Relaxed structures from a DFT study of Al on Ga's site next to interstitial O in InGaZnO4 (P2/m); Ga and Zn ordered in rows

They can include metastable forms, forms that only their symmetry keeps from distorting, and reference structures, such as a clean host or a free molecule. Many lattices were held, and may come from another functional. Learned potentials proposed many of the starting structures, and made any amorphous part.

A supercell with the defect (1 Al, 11 Ga, 12 In, 49 O and 12 Zn atoms, charge +1, net moment 1 μB), relaxed in r2SCAN:
85
Lattice="1.6403 4.7527 -8.5799 1.5974 -6.6892 -8.6074 -9.9304 5.6838 -0.0275" pbc="T T T"
O -5.027 2.836 -16.874
O -1.762 0.884 -14.996
O -6.665 3.78 -14.946
Ga -5.054 2.8 -14.782
Zn -0.066 -0.004 -14.57
O -3.364 -0.014 -12.76
O -5.09 2.773 -12.828
O -6.647 5.654 -12.761
O 1.604 -2.87 -12.612
O -0.014 0.02 -12.609
O -1.676 2.903 -12.648
In -3.461 3.714 -11.795
In -5.035 0.889 -11.665
In -0.045 -1.89 -11.589
In 1.645 0.927 -11.578
In -1.697 0.955 -11.623
In -6.684 3.757 -11.632
O -0.125 -3.844 -10.67
O -3.4 1.881 -10.656
O -1.728 -0.951 -10.6
O -5.014 4.678 -10.631
O -6.645 7.563 -10.614
O -5.024 -0.991 -10.507
O 1.616 -0.971 -10.482
O -6.658 1.842 -10.526
O -0.034 1.96 -10.531
O -2.134 4.487 -10.048
Zn -0.101 -3.904 -8.677
Zn -3.379 1.895 -8.696
Ga -5.038 -1.011 -8.57
Zn -1.71 -0.976 -8.632
Ga -6.691 1.842 -8.578
Ga -0.055 1.931 -8.578
Zn -5.002 4.71 -8.637
Zn 1.563 4.734 -8.65
Zn -6.645 7.568 -8.63
Ga -3.31 7.551 -8.592
Ga 1.605 -0.974 -8.543
O -3.415 -1.995 -8.38
O 1.547 0.922 -8.404
O -6.708 3.725 -8.394
O -0.012 -1.936 -8.278
O -8.296 0.91 -8.338
O -5.048 0.886 -8.347
O -0.19 3.812 -8.327
O -1.752 6.505 -8.309
O -4.922 6.65 -8.289
O -1.683 0.986 -8.245
Al -1.749 4.702 -8.182
O -3.317 3.772 -8.086
O -0.033 1.89 -6.461
O -8.339 4.704 -6.484
O 0.005 -3.837 -6.356
O -5.067 -1.03 -6.424
O -6.718 1.832 -6.442
O -6.588 7.602 -6.356
O -1.619 -0.952 -6.294
O -1.727 4.721 -6.336
O -4.989 4.79 -6.3
Ga 0.003 -1.95 -6.198
Ga -1.641 0.958 -6.176
Zn -3.349 -1.937 -6.091
Ga -8.314 0.899 -6.124
Zn -5.011 0.913 -6.085
O -3.29 1.908 -6.123
Ga -3.39 3.805 -6.086
Zn -8.296 6.628 -6.053
Ga -4.968 6.66 -6.099
Zn -6.663 3.767 -6.035
Zn 0.003 3.783 -5.958
O 0.09 -1.985 -4.246
O -1.562 0.965 -4.244
O -3.325 3.939 -4.178
O -4.937 0.904 -4.057
O -6.574 3.774 -4.053
O -8.261 6.626 -4.075
In -1.526 -1.009 -3.313
In -3.279 2.01 -3.347
In -8.241 4.713 -3.059
In -6.61 1.865 -3.017
In 0.011 1.896 -2.989
In -4.971 4.775 -2.994
O -0.02 -0.074 -2.062
O -2.698 0.351 -1.976
O -4.893 2.818 -1.958

A supercell with the defect (1 Al, 11 Ga, 12 In, 49 O and 12 Zn atoms, charge +1, net moment 1 μB), relaxed in HSE06:
85
Lattice="1.6403 4.7527 -8.5799 1.5974 -6.6892 -8.6074 -9.9304 5.6838 -0.0275" pbc="T T T"
O -5.02 2.838 -16.877
O -1.771 0.881 -14.984
O -6.652 3.788 -14.937
Ga -5.051 2.801 -14.778
Zn -0.066 0.006 -14.56
O -5.093 2.77 -12.823
O -6.647 5.652 -12.751
O -3.369 -0.012 -12.75
O 1.607 -2.869 -12.604
O -0.015 0.025 -12.596
O -1.675 2.908 -12.631
In -3.473 3.707 -11.811
In -5.038 0.889 -11.659
In -0.044 -1.89 -11.594
In 1.647 0.927 -11.579
In -1.697 0.956 -11.619
In -6.687 3.756 -11.629
O -0.125 -3.842 -10.69
O -3.399 1.884 -10.665
O -1.729 -0.954 -10.615
O -5.012 4.675 -10.645
O -6.645 7.562 -10.625
O -5.021 -0.994 -10.515
O 1.615 -0.97 -10.489
O -6.659 1.841 -10.533
O -0.033 1.96 -10.537
O -2.119 4.497 -10.052
Zn -0.099 -3.903 -8.694
Zn -3.379 1.893 -8.699
Ga -5.042 -1.013 -8.581
Zn -1.711 -0.979 -8.645
Ga 1.601 -0.977 -8.551
Ga -6.697 1.839 -8.587
Ga -0.059 1.925 -8.583
Zn -5.004 4.71 -8.644
Ga -3.318 7.549 -8.604
Zn -6.645 7.567 -8.636
O -3.423 -2 -8.384
O -5.057 0.878 -8.356
O 1.538 0.917 -8.41
O -6.716 3.719 -8.404
O -0.01 -1.933 -8.281
O -8.294 0.912 -8.348
O -0.193 3.804 -8.326
O -1.762 6.508 -8.313
O -4.918 6.651 -8.302
O -1.678 0.983 -8.248
Al -1.746 4.705 -8.158
O -3.313 3.777 -8.084
O -0.041 1.884 -6.451
O -8.342 4.7 -6.484
O -5.071 -1.032 -6.413
O -6.722 1.828 -6.436
O -6.581 7.607 -6.351
O 0.016 -3.832 -6.346
O -1.612 -0.951 -6.283
O -1.726 4.724 -6.325
O -4.984 4.798 -6.293
Ga 0.008 -1.95 -6.196
Ga -1.641 0.957 -6.169
Zn -3.35 -1.938 -6.085
Ga -8.311 0.9 -6.111
Zn -5.012 0.912 -6.077
O -3.286 1.914 -6.126
Ga -3.389 3.809 -6.085
Ga -4.969 6.663 -6.085
Zn -6.663 3.768 -6.028
Zn 0.013 3.782 -5.952
Zn -8.296 6.626 -6.045
O 0.092 -1.987 -4.243
O -1.579 0.958 -4.235
O -3.327 3.939 -4.181
O -8.26 6.627 -4.064
O -4.928 0.903 -4.04
O -6.575 3.773 -4.042
In -3.277 2.022 -3.354
In -1.517 -1.014 -3.325
In -8.242 4.713 -3.058
In -6.61 1.865 -3.016
In 0.009 1.895 -2.994
In -4.972 4.775 -3.001
O -0.022 -0.074 -2.081
O -2.712 0.344 -1.954
O -4.894 2.821 -1.967
Zn -0.073 -0.017 -0.086

A supercell with the defect (1 Al, 11 Ga, 12 In, 49 O and 12 Zn atoms, charge +1, net moment 1 μB), relaxed in PBEsol:
85
Lattice="1.6403 4.7527 -8.5799 1.5974 -6.6892 -8.6074 -9.9304 5.6838 -0.0275" pbc="T T T"
O -0.147 -0.162 -16.917
O -5.026 2.83 -16.873
O -1.763 0.886 -15.003
O -6.659 3.784 -14.955
Ga -5.043 2.806 -14.768
Zn -0.069 -0.012 -14.589
O -3.365 -0.018 -12.762
O -5.076 2.779 -12.821
O -6.652 5.664 -12.769
O 1.61 -2.861 -12.641
O -0.017 0.016 -12.627
O -1.675 2.888 -12.649
In -3.444 3.718 -11.75
In -5.033 0.89 -11.66
In -0.044 -1.891 -11.601
In 1.64 0.931 -11.594
In -1.697 0.952 -11.622
In -6.685 3.761 -11.647
O -0.094 -3.821 -10.654
O -1.728 -0.957 -10.606
O -3.405 1.858 -10.646
O -5.041 4.684 -10.629
O -6.649 7.562 -10.606
O -5.025 -0.997 -10.517
O 1.617 -0.963 -10.487
O -6.663 1.85 -10.531
O -0.025 1.942 -10.524
O -2.18 4.447 -10.045
Zn -0.096 -3.893 -8.674
Zn -3.376 1.888 -8.686
Ga -5.036 -1.012 -8.577
Zn -1.711 -0.975 -8.638
Ga -6.686 1.842 -8.581
Ga -0.056 1.929 -8.579
Zn -5.002 4.707 -8.645
Zn 1.574 4.741 -8.649
Zn -6.639 7.569 -8.632
Ga -3.314 7.554 -8.589
Ga 1.602 -0.979 -8.55
O -3.412 -1.991 -8.378
O -5.052 0.881 -8.353
O 1.56 0.922 -8.374
O -6.708 3.727 -8.376
O -0.014 -1.929 -8.274
O -8.296 0.914 -8.32
O -0.164 3.814 -8.317
O -4.927 6.642 -8.284
O -1.676 0.981 -8.249
Al -1.764 4.699 -8.24
O -3.348 3.759 -8.079
O -0.031 1.892 -6.464
O -8.341 4.705 -6.474
O 0.001 -3.827 -6.357
O -5.06 -1.029 -6.433
O -6.706 1.833 -6.44
O -1.733 4.718 -6.363
O -6.587 7.604 -6.371
O -1.63 -0.951 -6.305
O -4.99 4.785 -6.284
Ga -0.007 -1.938 -6.183
Ga -1.642 0.957 -6.164
Zn -3.35 -1.937 -6.079
Ga -8.31 0.91 -6.134
Zn -5.007 0.906 -6.067
O -3.293 1.891 -6.147
Ga -3.387 3.788 -6.084
Zn -8.294 6.632 -6.065
Ga -4.964 6.654 -6.095
Zn -6.662 3.768 -6.043
Zn -0.003 3.794 -5.988
O 0.07 -1.968 -4.229
O -1.55 0.975 -4.24
O -3.319 3.906 -4.172
O -4.939 0.903 -4.051
O -6.587 3.771 -4.061
O -8.255 6.634 -4.094
In -1.549 -0.993 -3.26
In -3.274 1.988 -3.28
In -8.245 4.717 -3.064
In -6.609 1.863 -3.024
In 0.014 1.904 -3.003
In -4.97 4.768 -3.008
O 0.009 -0.056 -2.048
O -2.701 0.34 -1.989
O -4.91 2.826 -1.953

A supercell with the defect (1 Al, 11 Ga, 12 In, 49 O and 12 Zn atoms, charge +1, net moment 1 μB), relaxed in RPBE:
85
Lattice="1.6403 4.7527 -8.5799 1.5974 -6.6892 -8.6074 -9.9304 5.6838 -0.0275" pbc="T T T"
O -0.151 -0.176 -16.915
O -5.031 2.831 -16.88
O -1.763 0.886 -15.001
O -6.666 3.783 -14.956
Ga -5.049 2.803 -14.771
Zn -0.07 -0.015 -14.588
O -3.363 -0.016 -12.762
O -5.087 2.774 -12.827
O -6.647 5.663 -12.767
O -1.673 2.893 -12.656
O 1.607 -2.864 -12.635
O -0.014 0.021 -12.626
In -3.446 3.718 -11.773
In -5.033 0.889 -11.661
In -0.044 -1.888 -11.595
In 1.643 0.932 -11.589
In -1.697 0.956 -11.624
In -6.685 3.76 -11.643
O -0.101 -3.822 -10.652
O -1.726 -0.95 -10.6
O -3.405 1.866 -10.649
O -5.032 4.678 -10.629
O -6.645 7.562 -10.603
O -5.026 -0.995 -10.513
O 1.618 -0.963 -10.485
O -6.659 1.849 -10.526
O -0.027 1.952 -10.528
O -2.18 4.453 -10.052
Zn -0.105 -3.902 -8.672
Zn -3.378 1.892 -8.689
Ga -5.039 -1.013 -8.576
Zn -1.711 -0.974 -8.632
Ga -6.687 1.842 -8.58
Ga -0.058 1.932 -8.585
Zn -4.999 4.704 -8.644
Zn 1.563 4.735 -8.645
Zn -6.642 7.566 -8.628
Ga -3.311 7.551 -8.592
Ga 1.602 -0.979 -8.549
O -3.413 -1.993 -8.384
O -5.049 0.881 -8.351
O 1.554 0.922 -8.388
O -6.707 3.727 -8.383
O -0.014 -1.935 -8.284
O -8.298 0.912 -8.33
O -1.679 0.983 -8.256
O -0.18 3.817 -8.319
O -4.927 6.643 -8.294
Al -1.768 4.697 -8.237
O -3.34 3.762 -8.08
O -0.029 1.894 -6.462
O -8.342 4.706 -6.471
O -0.001 -3.831 -6.357
O -5.064 -1.032 -6.423
O -6.709 1.833 -6.435
O -1.732 4.718 -6.357
O -6.589 7.6 -6.366
O -1.627 -0.95 -6.299
O -4.993 4.786 -6.285
Ga -0.005 -1.942 -6.184
Ga -1.639 0.96 -6.169
Zn -3.347 -1.936 -6.086
Ga -8.312 0.908 -6.129
Zn -5.007 0.908 -6.076
O -3.291 1.895 -6.136
Ga -3.39 3.793 -6.079
Zn -8.295 6.632 -6.061
Ga -4.964 6.655 -6.094
Zn -6.663 3.767 -6.039
Zn -0.007 3.794 -5.982
O 0.08 -1.973 -4.233
O -1.545 0.976 -4.241
O -3.316 3.921 -4.17
O -4.938 0.906 -4.059
O -6.578 3.769 -4.059
O -8.258 6.632 -4.09
In -1.546 -0.992 -3.271
In -3.273 1.989 -3.295
In -8.241 4.714 -3.065
In -6.606 1.862 -3.017
In 0.015 1.902 -2.989
In -4.968 4.77 -2.998
O 0.007 -0.065 -2.045
O -2.681 0.353 -1.96
O -4.897 2.82 -1.954
